Relaxed structures from a DFT study of these cases:
- H2O adsorbed on a full inhibitor layer of butylphosphonic acid (bound by BuPO3H2 → PC4H10O3* + ½ H2; 5.9 per nm²) on bare Mo(110)
- the reaction C4H10O3P* + H2O → BuPO3H2 + OH* at a full inhibitor layer of butylphosphonic acid (bound by BuPO3H2 → PC4H10O3* + ½ H2; 5.9 per nm²) on bare Mo(110)

They can include metastable forms and reference structures, such as a clean host or a free molecule. Learned potentials proposed many of the starting structures, and made any amorphous part.

A slab (C36H90Mo88O27P9), relaxed in r2SCAN+rVV10 with the first 44 atoms held:
250
Lattice="12.9631 0 0 -6.1003 11.8623 0 0 0 32.5" pbc="T T F"
Mo 6.482 0 6
Mo 9.15 0.539 6
Mo 11.819 1.078 6
Mo 1.525 1.618 6
Mo 4.194 2.157 6
Mo 6.863 2.696 6
Mo 9.532 3.235 6
Mo -0.762 3.774 6
Mo 1.906 4.314 6
Mo 4.575 4.853 6
Mo 7.244 5.392 6
Mo -3.05 5.931 6
Mo -0.381 6.47 6
Mo 2.288 7.01 6
Mo 4.957 7.549 6
Mo 7.625 8.088 6
Mo -2.669 8.627 6
Mo 0 9.166 6
Mo 2.669 9.706 6
Mo 5.338 10.245 6
Mo -4.957 10.784 6
Mo -2.288 11.323 6
Mo 0 0 8.223
Mo 2.669 0.539 8.223
Mo 5.338 1.078 8.223
Mo 8.007 1.618 8.223
Mo 10.676 2.157 8.223
Mo 0.381 2.696 8.223
Mo 3.05 3.235 8.223
Mo 5.719 3.774 8.223
Mo 8.388 4.314 8.223
Mo -1.906 4.853 8.223
Mo 0.763 5.392 8.223
Mo 3.431 5.931 8.223
Mo 6.1 6.47 8.223
Mo 8.769 7.01 8.223
Mo -1.525 7.549 8.223
Mo 1.144 8.088 8.223
Mo 3.813 8.627 8.223
Mo 6.482 9.166 8.223
Mo -3.813 9.706 8.223
Mo -1.144 10.245 8.223
Mo 1.525 10.784 8.223
Mo 4.194 11.323 8.223
Mo 6.495 0.003 10.441
Mo 11.815 1.086 10.439
Mo -0.396 6.469 10.444
Mo 2.288 6.992 10.437
Mo -2.676 8.619 10.446
Mo 2.674 9.711 10.444
Mo -2.291 11.343 10.422
Mo 9.145 0.532 10.479
Mo 1.536 1.63 10.462
Mo 4.206 2.167 10.474
Mo 6.866 2.698 10.457
Mo 9.53 3.238 10.451
Mo -0.764 3.774 10.457
Mo 1.9 4.306 10.475
Mo 4.567 4.847 10.466
Mo 7.244 5.389 10.452
Mo -3.046 5.935 10.478
Mo 4.969 7.554 10.466
Mo 7.623 8.095 10.455
Mo 0.002 9.16 10.453
Mo 5.338 10.242 10.453
Mo -4.967 10.777 10.462
Mo 1.139 8.072 12.524
Mo -1.129 10.256 12.489
Mo 2.662 0.579 12.587
Mo 5.358 1.066 12.61
Mo 8.038 1.557 12.584
Mo 10.68 2.187 12.617
Mo 0.368 2.668 12.629
Mo 5.754 3.787 12.624
Mo -1.942 4.919 12.591
Mo 0.729 5.396 12.6
Mo 3.454 5.881 12.604
Mo 6.067 6.512 12.583
Mo 8.753 7.03 12.589
Mo 3.822 8.623 12.566
Mo -3.815 9.728 12.58
Mo 4.197 11.318 12.606
Mo -6.066 11.841 12.554
Mo 3.051 3.236 12.687
Mo 8.397 4.27 12.653
Mo -1.513 7.569 12.738
Mo 6.479 9.168 12.743
Mo 1.516 10.738 12.723
O -1.202 9.119 14.378
O 7.844 0.2 14.492
O 1.272 9.225 14.485
O 6.801 10.631 14.464
O 2.879 1.596 14.553
O 3.207 4.874 14.593
O -1.841 6.339 14.62
O 6.181 7.855 14.606
O 10.784 2.517 14.748
O 3.713 8.203 14.736
O 5.287 1.005 14.813
O 0.315 2.357 14.834
O 8.369 3.943 14.798
O 5.857 3.954 14.772
O 0.738 5.32 14.765
O 8.683 6.875 14.764
O -3.732 10.149 14.795
O 4.144 11.492 14.846
P -0.013 9.371 15.32
H 1.024 1.013 15.409
H 2.766 7.411 15.42
H -0.286 11.595 15.365
P 8.963 0.114 15.538
H -0.349 4.768 15.527
P 2.07 5.323 15.519
H 7.586 6.288 15.519
P -2.971 6.797 15.548
P 5.02 8.231 15.536
H -2.999 8.963 15.55
P -5.008 10.655 15.478
P 4.032 1.482 15.558
H 9.62 2.138 15.557
P -0.943 2.704 15.625
H 4.791 3.469 15.589
P 7.116 4.198 15.614
H 4.859 10.406 15.55
O 1.178 0.244 16.034
O -0.129 10.774 15.957
O -0.902 4.163 16.147
O 7.077 5.659 16.144
O 2.317 6.748 16.071
O 9.098 1.522 16.18
O 4.257 2.861 16.226
O -2.747 8.21 16.169
O 5.162 9.643 16.163
H -0.346 7.362 16.554
H 1.629 3.376 16.815
H 9.602 4.818 16.816
H 4.683 6.219 16.778
C 0.032 8.355 16.807
H 7.493 8.734 16.816
H 2.241 10.005 16.769
H -2.627 11.34 16.778
H 11.554 0.766 16.931
H 6.712 2.248 16.911
C 3.845 0.467 17.037
C 1.994 4.38 17.044
C 4.986 7.235 17.034
H 1.089 8.205 17.026
C 7.841 9.745 17.035
C 2.637 10.986 17.028
C 7.056 3.257 17.146
C 9.949 5.823 17.059
C 11.929 1.766 17.158
H 4.887 0.316 17.336
H 3.034 4.252 17.345
H -1.965 5.7 17.332
H 6.028 7.152 17.346
H -4.073 9.619 17.317
H 3.671 10.804 17.337
H 0.003 1.63 17.474
H 8.094 3.147 17.466
H -1.692 9.203 17.827
H 0.181 5.202 17.917
H 3.127 7.945 17.914
H 2.057 1.231 17.997
H 10.114 2.598 18.007
H 5.217 4.067 17.971
H 8.144 6.593 17.986
C -0.655 8.948 18.041
H 6.065 10.551 17.989
H 0.845 11.746 17.983
C 3.113 1.078 18.227
C 1.222 5.026 18.194
C 9.195 6.435 18.239
C 4.171 7.798 18.199
C 7.112 10.365 18.225
C 1.908 11.629 18.205
C 11.15 2.416 18.301
C 6.245 3.875 18.284
H -0.16 9.882 18.316
H 8.406 0.772 18.374
H 3.534 2.062 18.449
H 1.659 6.003 18.418
H -1.376 3.391 18.532
H -3.35 7.419 18.468
H 4.562 8.781 18.477
H -5.404 11.335 18.46
H 6.674 4.843 18.558
H -1.082 7.039 18.931
H 3.847 5.881 19.116
H 5.809 1.985 19.208
H 0.852 3.161 19.198
H 8.896 4.548 19.228
C -0.606 7.983 19.218
H 6.795 8.469 19.188
H -3.265 11.055 19.229
H 10.732 0.559 19.294
H 1.732 9.781 19.306
C 1.272 4.145 19.437
C 4.242 6.863 19.401
H 0.437 7.731 19.44
C 7.205 9.453 19.444
C 3.246 0.183 19.455
C 11.173 1.532 19.541
C 6.235 2.953 19.498
C 9.289 5.542 19.47
C 2.091 10.802 19.475
H 4.31 0.02 19.665
H 2.32 3.96 19.704
H -2.618 5.388 19.724
H 5.293 6.693 19.661
H -4.704 9.277 19.69
H 3.163 10.704 19.684
H 12.215 1.324 19.816
H 7.27 2.744 19.796
H -2.32 8.802 20.261
H 4.428 3.726 20.411
H -0.51 4.938 20.384
H 7.493 6.269 20.442
H 2.438 7.557 20.384
H 5.424 10.191 20.434
H 1.501 0.945 20.491
H 9.4 2.359 20.471
C -1.278 8.539 20.464
H 0.316 11.519 20.493
C 0.538 4.743 20.628
C 3.494 7.391 20.615
C 2.562 0.763 20.684
C 10.442 2.147 20.725
C 5.468 3.525 20.681
C 8.55 6.109 20.673
C 6.479 10.01 20.659
C 1.388 11.409 20.68
H -0.776 9.445 20.812
H 7.883 0.539 20.904
H 0.985 5.693 20.93
H 3.908 8.346 20.947
H 3.009 1.719 20.966
H 10.903 3.092 21.023
H 5.907 4.468 21.015
H 8.968 7.073 20.973
H 6.912 10.961 20.977
H -1.27 7.815 21.282
H 2.636 0.091 21.542
H 5.467 2.836 21.529
H 0.562 4.072 21.49
H 8.606 5.437 21.532
H 3.545 6.693 21.453
H 6.526 9.32 21.505
H 10.446 1.482 21.591
H 1.51 10.789 21.57

A slab (C32H81Mo88O25P8), relaxed in r2SCAN+rVV10 with the first 44 atoms held:
234
Lattice="12.9631 0 0 -6.1003 11.8623 0 0 0 32.5" pbc="T T F"
Mo 6.482 0 6
Mo 9.15 0.539 6
Mo 11.819 1.078 6
Mo 1.525 1.618 6
Mo 4.194 2.157 6
Mo 6.863 2.696 6
Mo 9.532 3.235 6
Mo -0.762 3.774 6
Mo 1.906 4.314 6
Mo 4.575 4.853 6
Mo 7.244 5.392 6
Mo -3.05 5.931 6
Mo -0.381 6.47 6
Mo 2.288 7.01 6
Mo 4.957 7.549 6
Mo 7.625 8.088 6
Mo -2.669 8.627 6
Mo 0 9.166 6
Mo 2.669 9.706 6
Mo 5.338 10.245 6
Mo -4.957 10.784 6
Mo -2.288 11.323 6
Mo 0 0 8.223
Mo 2.669 0.539 8.223
Mo 5.338 1.078 8.223
Mo 8.007 1.618 8.223
Mo 10.676 2.157 8.223
Mo 0.381 2.696 8.223
Mo 3.05 3.235 8.223
Mo 5.719 3.774 8.223
Mo 8.388 4.314 8.223
Mo -1.906 4.853 8.223
Mo 0.763 5.392 8.223
Mo 3.431 5.931 8.223
Mo 6.1 6.47 8.223
Mo 8.769 7.01 8.223
Mo -1.525 7.549 8.223
Mo 1.144 8.088 8.223
Mo 3.813 8.627 8.223
Mo 6.482 9.166 8.223
Mo -3.813 9.706 8.223
Mo -1.144 10.245 8.223
Mo 1.525 10.784 8.223
Mo 4.194 11.323 8.223
Mo 1.527 1.623 10.444
Mo 7.246 5.387 10.441
Mo 2.278 6.979 10.433
Mo 4.956 7.547 10.437
Mo 7.635 8.094 10.425
Mo 5.361 10.267 10.415
Mo -2.29 11.334 10.434
Mo 9.148 0.537 10.484
Mo 11.821 1.1 10.457
Mo 4.194 2.15 10.457
Mo 6.861 2.683 10.46
Mo 9.526 3.24 10.461
Mo -0.764 3.779 10.466
Mo 1.899 4.312 10.476
Mo 4.571 4.851 10.471
Mo 9.913 5.928 10.497
Mo -0.396 6.464 10.466
Mo -2.675 8.608 10.467
Mo -0.001 9.155 10.458
Mo 2.685 9.713 10.455
Mo -4.944 10.801 10.466
Mo 0.389 11.855 10.462
Mo 1.17 8.067 12.531
Mo 3.839 8.657 12.472
Mo -1.126 10.218 12.526
Mo 2.683 0.586 12.647
Mo 5.31 1.041 12.649
Mo 8.04 1.551 12.599
Mo 10.667 2.207 12.634
Mo 0.408 2.671 12.647
Mo 2.994 3.275 12.601
Mo 5.741 3.728 12.585
Mo -1.955 4.915 12.623
Mo 0.747 5.434 12.62
Mo 6.09 6.58 12.57
Mo 8.656 6.996 12.633
Mo 6.422 9.203 12.573
Mo -3.807 9.72 12.588
Mo 4.227 11.349 12.621
Mo -6.068 11.858 12.581
Mo 8.358 4.274 12.668
Mo 3.509 5.893 12.67
Mo -1.516 7.561 12.739
Mo 1.521 10.74 12.712
O 4.865 6.574 14.32
O -1.131 9.055 14.431
O 6.617 10.401 14.378
O 7.863 0.179 14.497
O 3.108 4.579 14.503
O 1.377 9.143 14.478
O -1.911 6.263 14.598
O 2.735 0.834 14.834
O 5.253 0.801 14.841
O 0.402 2.42 14.775
O 10.855 2.659 14.764
O 5.723 3.857 14.797
O 8.249 3.956 14.816
H 5.084 5.762 14.808
O 8.612 6.829 14.838
O -3.949 9.768 14.809
O 4.195 11.48 14.762
O 0.851 5.605 14.887
H 3.689 6.892 15.333
P 0.1 9.246 15.336
H -0.166 11.436 15.424
P 9.048 0.088 15.485
H 9.717 2.127 15.55
H 4.635 3.161 15.541
P 2.221 5.324 15.509
P 7.691 10.196 15.452
P -0.824 2.757 15.603
P 6.983 4.149 15.626
H -0.209 4.839 15.601
H 7.468 6.23 15.606
P -3.014 6.693 15.576
H -3.065 8.825 15.644
H 1.611 0.288 15.674
P 3.993 1.105 15.655
O 2.92 6.667 15.946
O 0.012 10.634 16.02
O 9.181 1.497 16.142
O 4.063 2.574 16.148
O -0.717 4.191 16.201
O 6.857 5.627 16.153
O -2.73 8.079 16.243
H 6.495 8.298 16.198
O -5.08 11.533 16.231
H -0.287 7.212 16.482
H 9.582 4.647 16.726
C 7.15 9.021 16.694
H 2.419 9.936 16.689
H 11.674 0.76 16.79
H 6.683 2.15 16.841
H 1.689 3.437 16.822
C 0.168 8.162 16.77
H 1.228 7.951 16.939
C 2.118 4.415 17.048
C 9.918 5.64 17.029
H 8.052 8.481 16.99
C 2.784 10.927 16.959
H -2.526 11.033 16.964
C 12.049 1.744 17.08
C 6.983 3.163 17.125
C 3.927 0.18 17.194
H 3.838 10.792 17.228
H 3.159 4.229 17.313
H -1.995 5.515 17.297
H 0.126 1.586 17.379
H 8.028 3.081 17.432
H 4.957 0.07 17.541
H 5.473 9.931 17.719
H -1.496 9.092 17.794
C 6.494 9.612 17.945
H 0.983 11.616 17.929
H 2.077 1.021 17.968
H 10.235 2.529 17.966
H 5.1 3.802 17.994
H 0.393 5.342 17.973
H 8.096 6.311 17.997
C -0.486 8.758 18.025
C 1.42 5.079 18.227
C 9.154 6.187 18.234
C 2.048 11.527 18.154
H 8.515 0.68 18.333
C 3.094 0.813 18.308
C 11.269 2.328 18.255
C 6.146 3.687 18.291
H 0.068 9.647 18.334
H 7.035 10.509 18.264
H -1.257 3.287 18.548
H 1.938 6.008 18.485
H -3.42 7.178 18.485
H 3.534 1.776 18.588
H 6.501 4.681 18.58
H -1.048 6.857 18.85
H 5.964 7.692 18.767
H 10.856 0.411 19.127
H 0.943 3.193 19.135
C 6.487 8.601 19.086
H 5.87 1.75 19.179
H 8.923 4.274 19.191
C -0.549 7.773 19.183
H 1.985 9.652 19.223
H -3.554 10.819 19.234
H 7.522 8.302 19.284
C 11.282 1.371 19.44
C 1.417 4.137 19.429
C 9.294 5.272 19.445
C 2.242 10.7 19.42
C 6.232 2.74 19.482
H 0.463 7.475 19.474
C -3.059 11.755 19.522
H 12.322 1.157 19.714
H 7.286 2.6 19.749
H 2.452 3.882 19.683
H -2.606 5.142 19.681
H 3.304 10.703 19.685
H -2.036 11.478 19.805
H -2.306 8.627 20.125
H 4.804 9.35 20.234
H 0.359 11.244 20.345
H 9.487 2.117 20.395
H -0.33 4.949 20.426
C -1.285 8.336 20.39
C 5.868 9.144 20.365
H 1.298 0.777 20.46
H 4.397 3.352 20.457
H 7.493 5.933 20.454
C 10.53 1.907 20.648
C 1.424 11.227 20.59
C 2.328 0.515 20.713
C 5.456 3.225 20.695
C 0.712 4.704 20.652
C 8.556 5.798 20.668
H 6.353 10.078 20.667
H 7.816 0.387 20.842
H -0.783 9.225 20.781
H 2.83 1.431 21.034
H 10.974 2.841 21.003
H 5.832 4.19 21.043
H 1.195 5.621 20.999
H 8.953 6.768 20.979
H -1.344 7.604 21.199
H 5.969 8.435 21.189
H 10.536 1.195 21.476
H 5.526 2.519 21.525
H 0.716 3.99 21.478
H 8.643 5.113 21.514
H 1.553 10.612 21.483
H -3.802 11.694 21.564

A slab (C32H81Mo88O25P8), relaxed in r2SCAN+rVV10 with the first 44 atoms held:
234
Lattice="12.9631 0 0 -6.1003 11.8623 0 0 0 32.5" pbc="T T F"
Mo 6.482 0 6
Mo 9.15 0.539 6
Mo 11.819 1.078 6
Mo 1.525 1.618 6
Mo 4.194 2.157 6
Mo 6.863 2.696 6
Mo 9.532 3.235 6
Mo -0.762 3.774 6
Mo 1.906 4.314 6
Mo 4.575 4.853 6
Mo 7.244 5.392 6
Mo -3.05 5.931 6
Mo -0.381 6.47 6
Mo 2.288 7.01 6
Mo 4.956 7.549 6
Mo 7.625 8.088 6
Mo -2.669 8.627 6
Mo 0 9.166 6
Mo 2.669 9.706 6
Mo 5.338 10.245 6
Mo -4.956 10.784 6
Mo -2.288 11.323 6
Mo 0 0 8.223
Mo 2.669 0.539 8.223
Mo 5.338 1.078 8.223
Mo 8.007 1.618 8.223
Mo 10.676 2.157 8.223
Mo 0.381 2.696 8.223
Mo 3.05 3.235 8.223
Mo 5.719 3.774 8.223
Mo 8.388 4.314 8.223
Mo -1.906 4.853 8.223
Mo 0.763 5.392 8.223
Mo 3.431 5.931 8.223
Mo 6.1 6.47 8.223
Mo 8.769 7.01 8.223
Mo -1.525 7.549 8.223
Mo 1.144 8.088 8.223
Mo 3.813 8.627 8.223
Mo 6.482 9.166 8.223
Mo -3.813 9.706 8.223
Mo -1.144 10.245 8.223
Mo 1.525 10.784 8.223
Mo 4.194 11.323 8.223
Mo 1.53 1.625 10.447
Mo 7.252 5.38 10.43
Mo 4.96 7.55 10.448
Mo 7.635 8.094 10.424
Mo 2.678 9.722 10.424
Mo 5.355 10.258 10.426
Mo -2.287 11.329 10.443
Mo 9.159 0.546 10.47
Mo 11.824 1.099 10.465
Mo 4.188 2.149 10.459
Mo 6.859 2.684 10.46
Mo 9.53 3.237 10.457
Mo -0.764 3.779 10.464
Mo 1.895 4.311 10.468
Mo 4.566 4.852 10.458
Mo -3.047 5.926 10.494
Mo -0.387 6.474 10.479
Mo 2.286 7.006 10.451
Mo -2.671 8.611 10.476
Mo -0.008 9.155 10.462
Mo -4.947 10.796 10.465
Mo 0.38 11.857 10.455
Mo 3.876 8.646 12.548
Mo 0.031 0.008 12.578
Mo 5.313 1.022 12.641
Mo 8.036 1.572 12.593
Mo 10.664 2.211 12.628
Mo 3.002 3.286 12.601
Mo 5.726 3.734 12.588
Mo -1.957 4.91 12.622
Mo 0.745 5.42 12.611
Mo 3.465 5.892 12.634
Mo 6.113 6.544 12.552
Mo 8.653 7 12.619
Mo 1.204 8.12 12.588
Mo 6.468 9.224 12.579
Mo -3.802 9.725 12.594
Mo -1.093 10.198 12.57
Mo 1.526 10.784 12.59
Mo 4.217 11.315 12.623
Mo 2.673 0.576 12.65
Mo 0.41 2.679 12.661
Mo 8.347 4.267 12.657
Mo -1.522 7.557 12.734
O 4.596 7.124 14.007
O 6.613 10.388 14.402
O 7.829 0.049 14.478
O 3.19 4.675 14.529
O -1.128 8.97 14.485
O -1.921 6.247 14.61
O 5.222 0.606 14.823
O 2.708 0.796 14.828
O 0.368 2.395 14.796
O 10.828 2.677 14.756
O 5.717 3.669 14.756
O 8.222 4.004 14.805
O 8.598 6.795 14.8
O 1.328 8.518 14.796
O -3.935 9.811 14.83
O 4.184 11.494 14.782
O 0.837 5.526 14.867
H 4.451 6.937 14.947
H 7.391 6.231 15.442
H -0.105 11.211 15.432
P 9.009 0.082 15.471
H 9.637 2.148 15.482
H 4.68 3.024 15.532
P 2.21 5.324 15.507
H 2.254 7.486 15.493
P 0.039 8.997 15.483
P 7.694 10.207 15.471
P 3.987 0.98 15.644
P -0.863 2.741 15.614
P 6.914 4.174 15.557
H -0.232 4.805 15.624
P -3.043 6.672 15.566
H -3.125 8.814 15.633
H 1.534 0.315 15.719
O 6.663 5.69 15.906
O 9.06 1.534 16.047
O 2.761 6.74 15.962
O 0.122 10.444 16.044
H 7.234 8.044 16.146
O 4.109 2.441 16.157
O -0.736 4.167 16.235
O -2.805 8.062 16.237
O -5.128 11.539 16.273
H 5.062 9.227 16.548
H 9.562 4.626 16.718
C 7.197 8.995 16.676
H 11.596 0.737 16.77
H 1.764 3.404 16.768
H -0.495 7.073 16.767
H 2.425 9.992 16.791
H 6.707 2.271 16.916
H -2.636 10.921 16.934
C 2.162 4.387 17.027
C 9.866 5.628 17.024
C -0.065 8.045 17.01
C 2.753 11.01 17.008
C 11.966 1.717 17.081
C 6.956 3.313 17.134
C 3.884 0.039 17.171
H 3.208 4.216 17.285
H -2.056 5.529 17.337
H 0.984 7.845 17.26
C 5.83 9.162 17.327
H 3.796 10.931 17.333
H 0.033 1.551 17.409
H 7.991 8.959 17.43
H 7.999 3.301 17.457
H -1.193 11.723 17.509
H 5.599 7.059 17.651
H 0.892 11.755 17.813
H 2.135 1.093 17.927
H 10.119 2.464 17.926
H 5.031 3.918 17.914
H 0.43 5.319 17.95
H 7.985 6.259 17.907
H 5.792 10.1 17.894
H -1.775 8.938 17.989
C 1.934 11.657 18.125
C 11.154 2.297 18.236
C 6.07 3.863 18.248
C 1.436 4.998 18.223
C 9.039 6.179 18.187
C 5.549 7.974 18.248
H 3.389 8.101 18.244
C -0.74 8.692 18.219
C 3.1 0.728 18.288
H 8.402 0.809 18.3
H -3.586 7.194 18.418
H -1.404 3.273 18.521
H 6.372 4.884 18.498
H -0.236 9.632 18.455
H 3.655 1.611 18.62
H 1.976 5.888 18.564
H 0.804 3.099 18.986
H 6.358 7.905 18.986
C 4.211 8.046 18.963
H 10.787 0.383 19.136
H -3.899 10.84 19.143
H 5.847 1.96 19.212
H 8.85 4.294 19.213
H -1.15 6.808 19.156
H 1.745 9.82 19.241
C 11.174 1.362 19.439
C 1.341 3.98 19.354
C 9.176 5.315 19.435
C -0.697 7.767 19.429
C 2 10.869 19.43
C 6.149 2.977 19.486
C -3.229 11.648 19.463
H 2.347 3.626 19.604
H 4.05 7.161 19.584
H 4.152 8.923 19.611
H 12.213 1.192 19.744
H 10.236 5.234 19.703
H 0.345 7.543 19.686
H -2.281 11.167 19.728
H 7.196 2.9 19.804
H 3.033 10.862 19.794
H 0.045 11.446 20.172
H 9.328 2.055 20.333
H 1.355 0.99 20.441
H 4.246 3.532 20.361
H -0.367 4.831 20.383
H 7.328 5.96 20.364
H -2.46 8.57 20.398
C 1.086 11.436 20.507
C 10.371 1.895 20.616
C 5.3 3.477 20.644
C 0.656 4.514 20.602
C 8.387 5.865 20.614
C -1.418 8.343 20.639
C 2.298 0.493 20.683
H 7.459 0.602 20.754
H 8.748 6.858 20.896
H 2.987 1.26 21.046
H 10.768 2.853 20.961
H 5.607 4.477 20.958
H 1.187 5.379 21.006
H -0.949 9.272 20.972
H 0.609 3.754 21.385
H 1.136 10.847 21.425
H 10.383 1.202 21.46
H 5.377 2.817 21.511
H 8.467 5.218 21.49
H -1.413 7.645 21.479
H -3.991 11.659 21.502
